Relaxed structures from a DFT study of the reaction Al(CH3)3* → Al(CH3)2* + CH3* on Al-terminated θ-CuAl2(001) precovered with 2.2 hfac per nm²

They can include metastable forms and reference structures, such as a clean host or a free molecule. Learned potentials proposed many of the starting structures, and made any amorphous part.

A slab (Al80C20Cu30F24H4O8), relaxed in rev-vdW-DF2 with the first 60 atoms held:
166
Lattice="13.5152 0 0 0 13.5152 0 0 0 25" pbc="T T F"
Al 2.275 0.068 6
Al 5.474 0.428 6
Al 13.447 2.275 6
Al 3.131 2.635 6
Al 7.681 2.771 6
Al 10.88 3.131 6
Al 5.338 4.978 6
Al 8.537 5.338 6
Al 13.087 5.474 6
Al 2.771 5.834 6
Al 10.744 7.681 6
Al 0.428 8.041 6
Al 4.978 8.177 6
Al 8.177 8.537 6
Al 2.635 10.384 6
Al 5.834 10.744 6
Al 10.384 10.88 6
Al 0.068 11.24 6
Al 8.041 13.087 6
Al 11.24 13.447 6
Cu 0 0 7.218
Cu 9.461 1.352 7.218
Cu 5.406 2.703 7.218
Cu 1.352 4.055 7.218
Cu 10.812 5.406 7.218
Cu 6.758 6.758 7.218
Cu 2.703 8.109 7.218
Cu 12.164 9.461 7.218
Cu 8.109 10.812 7.218
Cu 4.055 12.164 7.218
Al 3.987 0.924 8.435
Al 7.186 1.284 8.435
Al 11.736 1.419 8.435
Al 1.419 1.779 8.435
Al 9.393 3.627 8.435
Al 12.591 3.987 8.435
Al 3.627 4.122 8.435
Al 6.826 4.482 8.435
Al 1.284 6.33 8.435
Al 4.482 6.69 8.435
Al 9.033 6.826 8.435
Al 12.232 7.186 8.435
Al 6.69 9.033 8.435
Al 9.889 9.393 8.435
Al 0.924 9.529 8.435
Al 4.122 9.889 8.435
Al 12.096 11.736 8.435
Al 1.779 12.096 8.435
Al 6.33 12.232 8.435
Al 9.529 12.591 8.435
Cu 0 0 9.653
Cu 9.461 1.352 9.653
Cu 5.406 2.703 9.653
Cu 1.352 4.055 9.653
Cu 10.812 5.406 9.653
Cu 6.758 6.758 9.653
Cu 2.703 8.109 9.653
Cu 12.164 9.461 9.653
Cu 8.109 10.812 9.653
Cu 4.055 12.164 9.653
Al 13.43 2.32 10.715
Al 10.916 3.152 10.728
Al 2.855 5.823 10.713
Al 3.141 2.601 10.848
Al 8.534 5.282 10.832
Al 8.237 8.523 10.766
Al 5.783 10.729 10.847
Al 10.395 10.897 10.801
Al 0.096 11.248 10.792
Al 7.998 13.126 10.769
Al 11.227 13.432 10.825
Al 2.276 0.067 10.889
Al 5.429 0.466 10.889
Al 7.675 2.747 10.935
Al 5.414 4.965 10.873
Al 13.111 5.484 10.912
Al 10.822 7.676 10.878
Al 0.443 8.029 10.878
Al 4.968 8.166 10.909
Al 2.642 10.4 10.863
Cu 13.483 0.056 12.063
Cu 9.51 1.384 12.09
Cu 1.408 4.086 12.103
Cu 2.712 8.157 12.11
Cu 8.057 10.834 12.11
Cu 5.456 2.715 12.186
Cu 10.89 5.45 12.156
Cu 6.76 6.756 12.171
Cu 12.206 9.452 12.162
Cu 4.042 12.238 12.173
Al 11.829 1.675 12.926
Al 3.721 4.359 12.993
Al 9.08 6.975 13.007
Al 6.44 12.464 13.027
Al 1.317 1.863 13.053
Al 9.553 3.657 13.064
Al 1.5 6.334 13.122
Al 6.642 9.094 13.064
Al 9.858 9.496 13.093
Al 0.959 9.755 13.147
Al 12.09 11.767 13.112
Al 9.544 12.605 13.093
Al 1.667 12.32 13.32
Al 4.242 0.998 13.449
Al 7.407 1.375 13.444
Al 12.727 4.101 13.389
Al 6.645 4.624 13.445
Al 4.508 6.87 13.428
Al 3.751 10.144 13.375
Al 12.057 7.369 13.451
O 2.546 1.221 14.308
O 8.18 3.893 14.308
O 0.051 6.584 14.298
O 5.191 9.421 14.281
O 2.452 9.901 14.715
O 5.622 4.664 14.938
O 5.081 0.472 14.957
C 13.18 5.341 15.031
O 11.089 7.495 14.969
C 2.111 13.488 15.009
C 7.858 2.651 15.074
C 4.902 8.181 15.067
F 7.282 8.266 15.219
F 0.062 1.193 15.319
F 10.257 2.57 15.262
F 2.041 5.254 15.285
C 2.638 9.052 15.771
C 4.477 13.147 15.815
C 0.951 0.334 15.933
C 9.071 2.312 15.938
C 5.759 3.748 15.919
C 0.838 4.982 15.93
C 12.008 5.504 15.921
C 11.12 6.512 15.882
C 3.71 8.264 15.939
C 3.16 12.876 15.855
C 6.723 2.819 16.001
C 6.116 8.062 15.977
F 6.432 11.824 16.012
F 0.825 3.675 16.248
F 8.816 6.105 16.181
F 0.302 8.949 16.153
F 9.081 1.004 16.274
F 3.515 3.132 16.305
F 0.253 12.741 16.276
F 6.218 6.876 16.574
H 2.802 12.155 16.589
H 11.897 4.74 16.693
C 5.456 12.469 16.739
H 6.675 2.098 16.816
C 9.946 6.547 16.829
H 3.729 7.61 16.814
C 1.513 9.131 16.769
C 4.607 3.72 16.892
F 6.165 9.012 16.935
F 1.318 0.949 17.076
F 9.166 3.024 17.08
F 0.901 5.676 17.084
F 4.217 4.964 17.268
F 9.681 7.799 17.259
F 1.456 10.363 17.346
F 4.881 11.556 17.542
F 6.11 13.362 17.527
F 1.621 8.227 17.753
F 10.112 5.757 17.908
F 4.878 3.015 18.008
